Relaxed structures from a DFT study of Al(C2H5)2Br adsorbed on Al-terminated Al3Ta(110)

They can include metastable forms and reference structures, such as a clean host or a free molecule. Learned potentials proposed many of the starting structures, and made any amorphous part.

A slab (Al67BrC4H10Ta18), relaxed in rev-vdW-DF2 with the first 48 atoms held:
100
Lattice="10.8783 0 0 -2.7196 12.8247 0 0 0 27.5" pbc="T T F"
Al 1.36 2.138 6
Al 4.079 2.138 6
Al 6.799 2.138 6
Al 9.518 2.138 6
Al -1.36 6.412 6
Al 1.36 6.412 6
Al 4.079 6.412 6
Al 6.799 6.412 6
Al -1.36 10.687 6
Al 1.36 10.687 6
Al 4.079 10.687 6
Al 6.799 10.687 6
Al 0 0 7.36
Ta 2.72 0 7.36
Al 5.439 0 7.36
Ta 8.159 0 7.36
Ta 0 4.275 7.36
Al 2.72 4.275 7.36
Ta 5.439 4.275 7.36
Al 8.159 4.275 7.36
Al 0 8.55 7.36
Ta 2.72 8.55 7.36
Al 5.439 8.55 7.36
Ta 8.159 8.55 7.36
Al 1.36 2.138 8.72
Al 4.079 2.138 8.72
Al 6.799 2.138 8.72
Al 9.518 2.138 8.72
Al -1.36 6.412 8.72
Al 1.36 6.412 8.72
Al 4.079 6.412 8.72
Al 6.799 6.412 8.72
Al -1.36 10.687 8.72
Al 1.36 10.687 8.72
Al 4.079 10.687 8.72
Al 6.799 10.687 8.72
Ta 0 0 10.079
Al 2.72 0 10.079
Ta 5.439 0 10.079
Al 8.159 0 10.079
Al 0 4.275 10.079
Ta 2.72 4.275 10.079
Al 5.439 4.275 10.079
Ta 8.159 4.275 10.079
Ta 0 8.55 10.079
Al 2.72 8.55 10.079
Ta 5.439 8.55 10.079
Al 8.159 8.55 10.079
Al 1.366 2.132 11.396
Al 6.796 2.143 11.376
Al 9.522 2.135 11.402
Al -1.354 6.417 11.41
Al 1.368 6.412 11.397
Al 4.079 6.407 11.427
Al 6.797 6.409 11.396
Al -1.362 10.69 11.412
Al 1.358 10.691 11.415
Al 4.078 10.683 11.416
Al 6.798 10.685 11.411
Al 4.082 2.14 11.49
Ta 2.703 0.005 12.773
Ta 0.015 4.275 12.775
Ta 5.469 4.279 12.836
Ta 2.711 8.537 12.783
Ta 8.157 8.557 12.786
Ta 5.438 12.823 12.779
Al 5.42 0.018 13.022
Al 2.74 4.247 13.021
Al 8.197 4.278 12.957
Al 5.429 8.547 13.025
Al -0.007 8.565 12.999
Al 8.15 12.809 12.988
Al 1.337 2.114 14.011
Al 6.846 2.111 13.964
Al 9.535 2.131 14.034
Al 1.331 6.422 14.013
Al 6.843 6.446 14
Al -1.353 10.704 14.049
Al -1.348 6.415 14.053
Al 4.038 6.447 14.139
Al 1.359 10.691 14.053
Al 4.069 10.681 14.055
Al 6.791 10.687 14.053
Al 4.044 2.069 14.347
Al 5.582 4.277 15.537
H 8.76 4.08 16.299
C 4.106 1.965 16.402
H 2.304 12.805 16.46
H 3.084 1.598 16.612
Br 3.878 5.885 16.623
H 6.17 1.292 16.756
C 5.133 0.965 16.944
H 8.136 2.527 16.893
H 4.153 2.909 16.98
C 8.154 3.611 17.092
C 6.746 4.21 17.155
H 6.815 5.274 17.45
H 5.036 0.811 18.032
H 6.156 3.731 17.958
H 8.7 3.753 18.04

A slab (Al67BrC4H10Ta18), relaxed in rev-vdW-DF2 with the first 48 atoms held:
100
Lattice="10.8783 0 0 -2.7196 12.8247 0 0 0 27.5" pbc="T T F"
Al 1.36 2.138 6
Al 4.079 2.138 6
Al 6.799 2.138 6
Al 9.518 2.138 6
Al -1.36 6.412 6
Al 1.36 6.412 6
Al 4.079 6.412 6
Al 6.799 6.412 6
Al -1.36 10.687 6
Al 1.36 10.687 6
Al 4.079 10.687 6
Al 6.799 10.687 6
Al 0 0 7.36
Ta 2.72 0 7.36
Al 5.439 0 7.36
Ta 8.159 0 7.36
Ta 0 4.275 7.36
Al 2.72 4.275 7.36
Ta 5.439 4.275 7.36
Al 8.159 4.275 7.36
Al 0 8.55 7.36
Ta 2.72 8.55 7.36
Al 5.439 8.55 7.36
Ta 8.159 8.55 7.36
Al 1.36 2.138 8.72
Al 4.079 2.138 8.72
Al 6.799 2.138 8.72
Al 9.518 2.138 8.72
Al -1.36 6.412 8.72
Al 1.36 6.412 8.72
Al 4.079 6.412 8.72
Al 6.799 6.412 8.72
Al -1.36 10.687 8.72
Al 1.36 10.687 8.72
Al 4.079 10.687 8.72
Al 6.799 10.687 8.72
Ta 0 0 10.079
Al 2.72 0 10.079
Ta 5.439 0 10.079
Al 8.159 0 10.079
Al 0 4.275 10.079
Ta 2.72 4.275 10.079
Al 5.439 4.275 10.079
Ta 8.159 4.275 10.079
Ta 0 8.55 10.079
Al 2.72 8.55 10.079
Ta 5.439 8.55 10.079
Al 8.159 8.55 10.079
Al 1.358 2.141 11.374
Al 4.082 2.135 11.409
Al 6.804 2.132 11.393
Al 1.358 6.41 11.391
Al 4.082 6.417 11.411
Al 6.804 6.414 11.399
Al 9.517 6.409 11.427
Al -1.362 10.683 11.418
Al 1.359 10.684 11.412
Al 4.077 10.69 11.414
Al 6.796 10.692 11.415
Al 9.521 2.142 11.467
Ta 8.147 0.013 12.788
Ta 0.02 4.277 12.823
Ta 5.449 4.277 12.778
Ta 8.15 8.536 12.786
Ta 2.716 8.553 12.789
Ta -0.001 12.82 12.783
Al 10.865 0.013 13.037
Al 2.748 4.276 12.967
Al 8.17 4.263 13.002
Al -0.009 8.539 13.029
Al 5.432 8.562 12.998
Al 2.71 12.809 12.992
Al 1.41 2.115 13.958
Al 4.091 2.135 14.044
Al 6.767 2.118 14.002
Al 1.391 6.416 13.996
Al 6.775 6.423 14.017
Al 4.086 6.413 14.051
Al 9.492 6.431 14.139
Al -1.37 10.678 14.058
Al 1.354 10.682 14.054
Al 4.086 10.701 14.051
Al 6.8 10.685 14.054
Al 9.485 2.111 14.266
Al -0.06 4.066 15.579
H 9.956 0.116 16.411
C 9.503 2.255 16.397
H 8.408 2.115 16.472
H 1.979 2.981 16.713
H 2.116 4.725 16.665
Br 9.431 5.939 16.652
H 0.452 1.129 16.873
C 1.41 3.909 16.92
C 10.236 1.028 16.961
H 9.64 3.101 17.104
H 10.002 0.86 18.025
C 1.055 3.974 18.41
H 0.39 3.148 18.71
H 0.542 4.914 18.662
H 1.952 3.909 19.048

A slab (Al67BrC4H10Ta18), relaxed in rev-vdW-DF2 with the first 48 atoms held:
100
Lattice="10.8783 0 0 -2.7196 12.8247 0 0 0 27.5" pbc="T T F"
Al 1.36 2.138 6
Al 4.079 2.138 6
Al 6.799 2.138 6
Al 9.518 2.138 6
Al -1.36 6.412 6
Al 1.36 6.412 6
Al 4.079 6.412 6
Al 6.799 6.412 6
Al -1.36 10.687 6
Al 1.36 10.687 6
Al 4.079 10.687 6
Al 6.799 10.687 6
Al 0 0 7.36
Ta 2.72 0 7.36
Al 5.439 0 7.36
Ta 8.159 0 7.36
Ta 0 4.275 7.36
Al 2.72 4.275 7.36
Ta 5.439 4.275 7.36
Al 8.159 4.275 7.36
Al 0 8.55 7.36
Ta 2.72 8.55 7.36
Al 5.439 8.55 7.36
Ta 8.159 8.55 7.36
Al 1.36 2.138 8.72
Al 4.079 2.138 8.72
Al 6.799 2.138 8.72
Al 9.518 2.138 8.72
Al -1.36 6.412 8.72
Al 1.36 6.412 8.72
Al 4.079 6.412 8.72
Al 6.799 6.412 8.72
Al -1.36 10.687 8.72
Al 1.36 10.687 8.72
Al 4.079 10.687 8.72
Al 6.799 10.687 8.72
Ta 0 0 10.079
Al 2.72 0 10.079
Ta 5.439 0 10.079
Al 8.159 0 10.079
Al 0 4.275 10.079
Ta 2.72 4.275 10.079
Al 5.439 4.275 10.079
Ta 8.159 4.275 10.079
Ta 0 8.55 10.079
Al 2.72 8.55 10.079
Ta 5.439 8.55 10.079
Al 8.159 8.55 10.079
Al 1.36 2.133 11.414
Al 4.077 2.131 11.412
Al 6.798 2.14 11.414
Al 9.515 2.141 11.418
Al -1.362 6.42 11.412
Al 1.358 6.409 11.39
Al 4.08 6.405 11.382
Al -1.36 10.685 11.402
Al 1.359 10.69 11.416
Al 4.082 10.688 11.416
Al 6.797 10.685 11.394
Al 6.802 6.419 11.453
Ta 8.157 0.005 12.792
Ta 0.004 4.291 12.779
Ta 5.426 4.28 12.776
Ta 2.721 8.546 12.775
Ta 8.159 8.544 12.845
Ta -0.001 12.823 12.788
Al 0.001 0.016 13.018
Al 5.437 0 13.011
Al 2.714 4.247 12.982
Al 8.156 4.313 13.038
Al 0.012 8.536 12.97
Al 5.432 8.516 13.002
Al 4.079 2.143 14.048
Al 1.388 6.4 14.008
Al 4.041 6.388 13.985
Al -1.339 10.694 14.021
Al 6.773 10.71 14.001
Al 1.352 2.146 14.057
Al 6.797 2.151 14.051
Al 9.519 2.154 14.056
Al -1.296 6.402 14.103
Al 1.364 10.682 14.058
Al 4.068 10.683 14.051
Al 6.732 6.346 14.223
Al 7.92 8.261 15.61
H 6.711 5.336 16.334
H 4.434 6.288 16.448
C 6.624 6.443 16.366
H -2.214 11.245 16.529
Br -0.893 7.067 16.592
H 5.04 7.912 16.818
C 5.258 6.841 16.94
H 6.497 9.96 16.948
H 7.405 6.682 17.108
C 7.481 9.484 17.123
C 8.539 10.56 17.392
H -1.352 10.119 17.6
H 5.18 6.603 18.014
H 7.352 8.857 18.024
H 8.273 11.201 18.248

A slab (Al67BrC4H10Ta18), relaxed in rev-vdW-DF2 with the first 48 atoms held:
100
Lattice="10.8783 0 0 -2.7196 12.8247 0 0 0 27.5" pbc="T T F"
Al 1.36 2.138 6
Al 4.079 2.138 6
Al 6.799 2.138 6
Al 9.518 2.138 6
Al -1.36 6.412 6
Al 1.36 6.412 6
Al 4.079 6.412 6
Al 6.799 6.412 6
Al -1.36 10.687 6
Al 1.36 10.687 6
Al 4.079 10.687 6
Al 6.799 10.687 6
Al 0 0 7.36
Ta 2.72 0 7.36
Al 5.439 0 7.36
Ta 8.159 0 7.36
Ta 0 4.275 7.36
Al 2.72 4.275 7.36
Ta 5.439 4.275 7.36
Al 8.159 4.275 7.36
Al 0 8.55 7.36
Ta 2.72 8.55 7.36
Al 5.439 8.55 7.36
Ta 8.159 8.55 7.36
Al 1.36 2.138 8.72
Al 4.079 2.138 8.72
Al 6.799 2.138 8.72
Al 9.518 2.138 8.72
Al -1.36 6.412 8.72
Al 1.36 6.412 8.72
Al 4.079 6.412 8.72
Al 6.799 6.412 8.72
Al -1.36 10.687 8.72
Al 1.36 10.687 8.72
Al 4.079 10.687 8.72
Al 6.799 10.687 8.72
Ta 0 0 10.079
Al 2.72 0 10.079
Ta 5.439 0 10.079
Al 8.159 0 10.079
Al 0 4.275 10.079
Ta 2.72 4.275 10.079
Al 5.439 4.275 10.079
Ta 8.159 4.275 10.079
Ta 0 8.55 10.079
Al 2.72 8.55 10.079
Ta 5.439 8.55 10.079
Al 8.159 8.55 10.079
Al 1.366 2.133 11.39
Al 6.796 2.141 11.381
Al 9.522 2.134 11.411
Al -1.357 6.417 11.403
Al 1.365 6.415 11.4
Al 4.078 6.409 11.429
Al 6.798 6.409 11.39
Al -1.361 10.69 11.413
Al 1.358 10.692 11.415
Al 4.078 10.683 11.418
Al 6.797 10.684 11.412
Al 4.081 2.143 11.47
Ta 2.706 0.013 12.784
Ta 0.01 4.279 12.777
Ta 5.462 4.278 12.832
Ta 2.711 8.538 12.786
Ta 8.156 8.55 12.787
Ta 5.437 12.817 12.783
Al 5.425 0.014 13.037
Al 2.732 4.263 13.004
Al 8.19 4.274 12.965
Al 5.429 8.539 13.028
Al -0.005 8.565 12.995
Al 8.148 12.807 12.992
Al 1.323 2.116 13.995
Al 6.85 2.111 13.972
Al 9.527 2.135 14.049
Al -1.348 6.42 14.036
Al 1.338 6.424 14.02
Al 6.83 6.42 13.993
Al 4.05 6.434 14.145
Al -1.354 10.7 14.051
Al 1.359 10.688 14.053
Al 4.069 10.678 14.057
Al 6.795 10.68 14.054
Al 4.039 2.106 14.272
Al 5.405 4.065 15.579
H 8.527 4.736 16.236
H 4.198 0.07 16.449
C 3.968 2.241 16.384
H 2.864 2.198 16.452
Br 4.05 5.961 16.663
H 5.681 0.946 16.857
C 4.585 0.961 16.97
H 7.159 2.764 16.978
C 6.732 3.781 17.046
H 4.183 3.079 17.077
C 7.872 4.803 17.122
H 7.494 5.838 17.177
H 4.359 0.846 18.042
H 6.152 3.796 17.988
H 8.514 4.647 18.005

A slab (Al67BrC4H10Ta18), relaxed in rev-vdW-DF2 with the first 48 atoms held:
100
Lattice="10.8783 0 0 -2.7196 12.8247 0 0 0 27.5" pbc="T T F"
Al 1.36 2.138 6
Al 4.079 2.138 6
Al 6.799 2.138 6
Al 9.518 2.138 6
Al -1.36 6.412 6
Al 1.36 6.412 6
Al 4.079 6.412 6
Al 6.799 6.412 6
Al -1.36 10.687 6
Al 1.36 10.687 6
Al 4.079 10.687 6
Al 6.799 10.687 6
Al 0 0 7.36
Ta 2.72 0 7.36
Al 5.439 0 7.36
Ta 8.159 0 7.36
Ta 0 4.275 7.36
Al 2.72 4.275 7.36
Ta 5.439 4.275 7.36
Al 8.159 4.275 7.36
Al 0 8.55 7.36
Ta 2.72 8.55 7.36
Al 5.439 8.55 7.36
Ta 8.159 8.55 7.36
Al 1.36 2.138 8.72
Al 4.079 2.138 8.72
Al 6.799 2.138 8.72
Al 9.518 2.138 8.72
Al -1.36 6.412 8.72
Al 1.36 6.412 8.72
Al 4.079 6.412 8.72
Al 6.799 6.412 8.72
Al -1.36 10.687 8.72
Al 1.36 10.687 8.72
Al 4.079 10.687 8.72
Al 6.799 10.687 8.72
Ta 0 0 10.079
Al 2.72 0 10.079
Ta 5.439 0 10.079
Al 8.159 0 10.079
Al 0 4.275 10.079
Ta 2.72 4.275 10.079
Al 5.439 4.275 10.079
Ta 8.159 4.275 10.079
Ta 0 8.55 10.079
Al 2.72 8.55 10.079
Ta 5.439 8.55 10.079
Al 8.159 8.55 10.079
Al 1.361 2.139 11.411
Al 4.08 2.145 11.416
Al 6.8 2.135 11.417
Al 9.52 2.132 11.411
Al 1.364 6.417 11.379
Al 6.791 6.407 11.395
Al 9.513 6.409 11.406
Al -1.365 10.69 11.411
Al 1.36 10.684 11.388
Al 4.079 10.685 11.429
Al 6.793 10.688 11.4
Al 4.077 6.416 11.486
Ta 2.719 0.009 12.787
Ta 0 4.268 12.782
Ta 5.454 4.284 12.778
Ta 8.145 8.547 12.78
Ta 2.689 8.558 12.818
Ta 5.448 12.811 12.786
Al 0.006 0.009 12.997
Al 2.74 4.303 13.027
Al 8.166 4.255 12.994
Al 5.418 8.527 13.013
Al -0.037 8.55 12.952
Al 2.73 12.823 13.028
Al 1.363 2.144 14.048
Al 1.306 6.384 13.969
Al 6.821 6.387 14.009
Al 9.504 6.409 14.046
Al 1.316 10.72 13.985
Al 6.82 10.697 14.02
Al 6.796 2.141 14.056
Al 9.511 2.122 14.052
Al 4.09 2.152 14.053
Al -1.373 10.689 14.053
Al 4.115 10.71 14.145
Al 4.102 6.38 14.335
Al 2.493 8.535 15.52
H 0.106 8.466 16.303
C 4.126 6.381 16.392
H 4.543 4.24 16.501
H 2.823 4.634 16.659
H 5.148 6.7 16.672
Br 4.124 10.126 16.656
C 3.837 4.971 16.929
C 1.045 8.381 16.886
H 3.48 7.085 16.957
H 0.901 6.213 17.22
H 1.098 9.298 17.5
C 0.967 7.15 17.799
H 3.923 4.918 18.027
H 1.849 7.066 18.453
H 0.081 7.189 18.454
